Relaxed structures from a DFT study of Rh(chd) adsorbed on Rh(111)

They can include metastable forms and reference structures, such as a clean host or a free molecule. Learned potentials proposed many of the starting structures, and made any amorphous part.

A slab (C6H8Rh65), relaxed in rev-vdW-DF2 with the first 32 atoms held:
79
Lattice="10.7803 0 0 -5.3901 9.336 0 0 0 25" pbc="T T F"
Rh 0 1.556 6
Rh 2.695 1.556 6
Rh 5.39 1.556 6
Rh 8.085 1.556 6
Rh -1.347 3.89 6
Rh 1.347 3.89 6
Rh 4.043 3.89 6
Rh 6.738 3.89 6
Rh -2.695 6.224 6
Rh 0 6.224 6
Rh 2.695 6.224 6
Rh 5.39 6.224 6
Rh -4.043 8.558 6
Rh -1.348 8.558 6
Rh 1.348 8.558 6
Rh 4.043 8.558 6
Rh 1.347 0.778 8.2
Rh 4.043 0.778 8.2
Rh 6.738 0.778 8.2
Rh 9.433 0.778 8.2
Rh 0 3.112 8.2
Rh 2.695 3.112 8.2
Rh 5.39 3.112 8.2
Rh 8.085 3.112 8.2
Rh -1.347 5.446 8.2
Rh 1.347 5.446 8.2
Rh 4.043 5.446 8.2
Rh 6.738 5.446 8.2
Rh -2.695 7.78 8.2
Rh 0 7.78 8.2
Rh 2.695 7.78 8.2
Rh 5.39 7.78 8.2
Rh 5.383 0.001 10.367
Rh 8.084 0.001 10.372
Rh 1.341 2.335 10.366
Rh 4.036 2.336 10.369
Rh 6.734 2.341 10.373
Rh 9.427 2.337 10.37
Rh -0.007 4.669 10.366
Rh 2.689 4.669 10.368
Rh 5.384 4.673 10.369
Rh 8.076 4.677 10.374
Rh -1.357 7.005 10.368
Rh 1.342 7.003 10.369
Rh 4.036 7.009 10.363
Rh 6.732 7.009 10.362
Rh -2.698 9.335 10.366
Rh 5.388 9.333 10.378
Rh -0.012 1.564 12.539
Rh 2.684 1.556 12.534
Rh 5.385 1.557 12.536
Rh 8.077 1.558 12.539
Rh -1.357 3.888 12.536
Rh 1.339 3.892 12.535
Rh 4.026 3.883 12.538
Rh 6.727 3.891 12.548
Rh -0.005 6.228 12.534
Rh 2.682 6.225 12.536
Rh 5.351 6.198 12.522
Rh -1.345 8.569 12.535
Rh 1.341 8.562 12.537
Rh -2.668 6.213 12.552
Rh -4.055 8.597 12.562
Rh 4.034 8.555 12.552
Rh 6.552 6.899 14.589
H -1.407 8.514 15.01
H -0.956 6.266 15.239
H 1.778 0.153 15.648
H 7.95 4.739 15.755
C -2.929 5.813 15.941
C -1.89 8.115 15.928
C -3.357 8.452 15.883
C -1.643 6.599 16.038
C 6.677 6.263 16.615
C -4.323 7.678 16.582
H -1.42 8.665 16.766
H 5.507 8.103 16.911
H 5.91 5.583 16.988
H -1.15 6.345 16.995

A slab (C6H8Rh65), relaxed in rev-vdW-DF2 with the first 32 atoms held:
79
Lattice="10.7803 0 0 -5.3901 9.336 0 0 0 25" pbc="T T F"
Rh 0 1.556 6
Rh 2.695 1.556 6
Rh 5.39 1.556 6
Rh 8.085 1.556 6
Rh -1.347 3.89 6
Rh 1.347 3.89 6
Rh 4.043 3.89 6
Rh 6.738 3.89 6
Rh -2.695 6.224 6
Rh 0 6.224 6
Rh 2.695 6.224 6
Rh 5.39 6.224 6
Rh -4.043 8.558 6
Rh -1.348 8.558 6
Rh 1.348 8.558 6
Rh 4.043 8.558 6
Rh 1.347 0.778 8.2
Rh 4.043 0.778 8.2
Rh 6.738 0.778 8.2
Rh 9.433 0.778 8.2
Rh 0 3.112 8.2
Rh 2.695 3.112 8.2
Rh 5.39 3.112 8.2
Rh 8.085 3.112 8.2
Rh -1.347 5.446 8.2
Rh 1.347 5.446 8.2
Rh 4.043 5.446 8.2
Rh 6.738 5.446 8.2
Rh -2.695 7.78 8.2
Rh 0 7.78 8.2
Rh 2.695 7.78 8.2
Rh 5.39 7.78 8.2
Rh 2.689 0.003 10.366
Rh 5.383 0.004 10.368
Rh 8.079 0.006 10.37
Rh 10.773 0.003 10.368
Rh 1.341 2.337 10.367
Rh 4.037 2.336 10.366
Rh 6.738 2.343 10.38
Rh 9.421 2.338 10.364
Rh -2.695 4.675 10.37
Rh -0.008 4.676 10.365
Rh 2.69 4.671 10.369
Rh 5.393 4.671 10.374
Rh -1.347 6.999 10.369
Rh 1.34 7.003 10.37
Rh 4.04 7.002 10.371
Rh 6.73 6.999 10.363
Rh -0.009 1.551 12.538
Rh 2.689 1.559 12.534
Rh 5.377 1.555 12.537
Rh 8.075 1.557 12.544
Rh -1.289 3.851 12.548
Rh 1.345 3.899 12.539
Rh 4.027 3.893 12.535
Rh -0.008 6.227 12.546
Rh 2.683 6.23 12.539
Rh 5.375 6.229 12.542
Rh -2.712 6.305 12.545
Rh -4.056 8.569 12.536
Rh -1.355 8.565 12.539
Rh 1.342 8.559 12.537
Rh 4.032 8.564 12.537
Rh 6.683 3.868 12.551
Rh -2.658 4.714 14.516
H -1.004 2.896 15.943
H -3.472 7.058 15.898
H 0.18 5.075 16.008
H -0.997 7.07 16.021
C -1.544 3.824 16.15
C -2.919 6.143 16.126
H 7.317 2.779 16.442
C 7.843 3.735 16.415
H 6.02 4.964 16.414
C 7.112 4.967 16.4
C -0.715 4.988 16.643
C -1.509 6.318 16.642
H -0.351 4.752 17.66
H -1.56 6.742 17.662

A slab (C6H8Rh65), relaxed in rev-vdW-DF2 with the first 32 atoms held:
79
Lattice="10.7803 0 0 -5.3901 9.336 0 0 0 25" pbc="T T F"
Rh 0 1.556 6
Rh 2.695 1.556 6
Rh 5.39 1.556 6
Rh 8.085 1.556 6
Rh -1.347 3.89 6
Rh 1.347 3.89 6
Rh 4.043 3.89 6
Rh 6.738 3.89 6
Rh -2.695 6.224 6
Rh 0 6.224 6
Rh 2.695 6.224 6
Rh 5.39 6.224 6
Rh -4.043 8.558 6
Rh -1.348 8.558 6
Rh 1.348 8.558 6
Rh 4.043 8.558 6
Rh 1.347 0.778 8.2
Rh 4.043 0.778 8.2
Rh 6.738 0.778 8.2
Rh 9.433 0.778 8.2
Rh 0 3.112 8.2
Rh 2.695 3.112 8.2
Rh 5.39 3.112 8.2
Rh 8.085 3.112 8.2
Rh -1.347 5.446 8.2
Rh 1.347 5.446 8.2
Rh 4.043 5.446 8.2
Rh 6.738 5.446 8.2
Rh -2.695 7.78 8.2
Rh 0 7.78 8.2
Rh 2.695 7.78 8.2
Rh 5.39 7.78 8.2
Rh 8.079 0.001 10.373
Rh 1.345 2.332 10.364
Rh 4.036 2.333 10.365
Rh 6.728 2.333 10.369
Rh 9.426 2.337 10.366
Rh -2.7 4.684 10.378
Rh -0.008 4.674 10.364
Rh 2.69 4.671 10.365
Rh 5.389 4.665 10.362
Rh -1.352 7.016 10.373
Rh 1.341 7.006 10.366
Rh 4.042 7.006 10.373
Rh 6.736 7.003 10.352
Rh -5.387 9.332 10.378
Rh -2.686 9.324 10.389
Rh -0.02 9.329 10.386
Rh -0.023 1.577 12.53
Rh 2.686 1.579 12.526
Rh 5.378 1.559 12.531
Rh 8.073 1.56 12.535
Rh -1.357 3.888 12.534
Rh 1.338 3.898 12.53
Rh 4.037 3.9 12.533
Rh 6.731 3.889 12.543
Rh -2.689 6.207 12.538
Rh -0.001 6.222 12.525
Rh 2.683 6.228 12.538
Rh -4.064 8.623 12.526
Rh 1.342 8.558 12.534
Rh 5.348 6.209 12.556
Rh 4.031 8.562 12.555
Rh -1.366 8.553 12.727
Rh 6.622 7.118 14.541
H 1.606 0.876 14.858
H -0.314 8.222 14.942
C -1.405 8.398 14.869
H 4.016 1.229 15.139
H -1.612 6.248 15.322
C -2.128 7.211 15.387
C 3.585 0.332 15.614
C 2.073 0.489 15.79
C -3.962 8.528 16.206
C -3.172 7.356 16.364
H 4.039 0.261 16.624
H 1.864 1.258 16.557
H -4.909 8.59 16.753
H -3.449 6.537 17.033

A slab (C6H8Rh65), relaxed in rev-vdW-DF2 with the first 32 atoms held:
79
Lattice="10.7803 0 0 -5.3901 9.336 0 0 0 25" pbc="T T F"
Rh 0 1.556 6
Rh 2.695 1.556 6
Rh 5.39 1.556 6
Rh 8.085 1.556 6
Rh -1.347 3.89 6
Rh 1.347 3.89 6
Rh 4.043 3.89 6
Rh 6.738 3.89 6
Rh -2.695 6.224 6
Rh 0 6.224 6
Rh 2.695 6.224 6
Rh 5.39 6.224 6
Rh -4.043 8.558 6
Rh -1.348 8.558 6
Rh 1.348 8.558 6
Rh 4.043 8.558 6
Rh 1.347 0.778 8.2
Rh 4.043 0.778 8.2
Rh 6.738 0.778 8.2
Rh 9.433 0.778 8.2
Rh 0 3.112 8.2
Rh 2.695 3.112 8.2
Rh 5.39 3.112 8.2
Rh 8.085 3.112 8.2
Rh -1.347 5.446 8.2
Rh 1.347 5.446 8.2
Rh 4.043 5.446 8.2
Rh 6.738 5.446 8.2
Rh -2.695 7.78 8.2
Rh 0 7.78 8.2
Rh 2.695 7.78 8.2
Rh 5.39 7.78 8.2
Rh 2.692 0.002 10.366
Rh 5.385 0.004 10.369
Rh 8.08 0.008 10.372
Rh 10.776 0.003 10.369
Rh 1.344 2.336 10.368
Rh 4.04 2.337 10.366
Rh 6.737 2.343 10.383
Rh 9.426 2.332 10.362
Rh -0.006 4.669 10.365
Rh 2.691 4.672 10.369
Rh 5.388 4.673 10.363
Rh 8.076 4.67 10.361
Rh -1.355 6.999 10.381
Rh 1.338 7.004 10.373
Rh 4.04 7.005 10.367
Rh 6.736 7 10.37
Rh -0.003 1.555 12.537
Rh 2.69 1.56 12.534
Rh 5.381 1.558 12.54
Rh -1.312 3.884 12.512
Rh 1.355 3.897 12.539
Rh 4.04 3.892 12.532
Rh 2.687 6.23 12.536
Rh 5.37 6.234 12.534
Rh -4.049 8.565 12.533
Rh -1.351 8.565 12.537
Rh 1.344 8.565 12.536
Rh 4.034 8.567 12.536
Rh 8.085 1.565 12.555
Rh 6.705 3.879 12.566
Rh -0.001 6.225 12.55
Rh -2.708 6.259 12.555
Rh -2.491 4.554 14.595
H 5.456 6.191 14.988
H -3.594 7.693 15.22
H 5.719 3.791 15.6
H -1.343 6.841 15.791
C 6.485 4.529 15.853
C 6.041 5.967 15.907
C -2.227 6.22 15.959
C -3.552 6.94 16.028
C 7.625 4.075 16.572
C -2.043 4.976 16.631
H 5.326 6.09 16.743
H 7.727 3.039 16.9
H -1.076 4.65 17.02
H -3.595 7.504 16.978

A slab (C6H8Rh65), relaxed in rev-vdW-DF2 with the first 32 atoms held:
79
Lattice="10.7803 0 0 -5.3901 9.336 0 0 0 25" pbc="T T F"
Rh 0 1.556 6
Rh 2.695 1.556 6
Rh 5.39 1.556 6
Rh 8.085 1.556 6
Rh -1.347 3.89 6
Rh 1.347 3.89 6
Rh 4.043 3.89 6
Rh 6.738 3.89 6
Rh -2.695 6.224 6
Rh 0 6.224 6
Rh 2.695 6.224 6
Rh 5.39 6.224 6
Rh -4.043 8.558 6
Rh -1.348 8.558 6
Rh 1.348 8.558 6
Rh 4.043 8.558 6
Rh 1.347 0.778 8.2
Rh 4.043 0.778 8.2
Rh 6.738 0.778 8.2
Rh 9.433 0.778 8.2
Rh 0 3.112 8.2
Rh 2.695 3.112 8.2
Rh 5.39 3.112 8.2
Rh 8.085 3.112 8.2
Rh -1.347 5.446 8.2
Rh 1.347 5.446 8.2
Rh 4.043 5.446 8.2
Rh 6.738 5.446 8.2
Rh -2.695 7.78 8.2
Rh 0 7.78 8.2
Rh 2.695 7.78 8.2
Rh 5.39 7.78 8.2
Rh 2.689 0.003 10.367
Rh 5.384 0.002 10.366
Rh 8.085 0.009 10.38
Rh 10.769 0.004 10.363
Rh -1.348 2.341 10.37
Rh 1.34 2.342 10.365
Rh 4.038 2.337 10.369
Rh 6.74 2.337 10.373
Rh 0 4.665 10.369
Rh 2.687 4.669 10.37
Rh 5.388 4.668 10.371
Rh 8.078 4.665 10.364
Rh -1.353 7.004 10.366
Rh 1.341 7.006 10.368
Rh 4.036 7.008 10.37
Rh 6.73 7.004 10.369
Rh 0.06 1.516 12.545
Rh 8.029 1.534 12.549
Rh 2.694 1.564 12.538
Rh 5.375 1.559 12.535
Rh 1.34 3.892 12.547
Rh 4.031 3.895 12.539
Rh 6.723 3.895 12.542
Rh -1.363 3.968 12.549
Rh -2.708 6.233 12.536
Rh -0.007 6.23 12.539
Rh 2.69 6.225 12.537
Rh 5.379 6.23 12.537
Rh -4.051 8.552 12.538
Rh -1.354 8.56 12.534
Rh 1.334 8.556 12.537
Rh 4.033 8.558 12.543
Rh -1.309 2.358 14.515
H 0.256 0.427 15.892
H -2.033 4.691 15.97
C -0.245 1.371 16.126
H 1.545 2.535 16.069
H 0.445 4.573 16.056
C -1.52 3.747 16.169
H 8.569 0.401 16.367
C 9.137 1.333 16.377
H 7.37 2.64 16.413
C 8.461 2.596 16.404
C 0.626 2.479 16.672
C -0.101 3.846 16.678
H 0.943 2.201 17.695
H -0.123 4.272 17.699
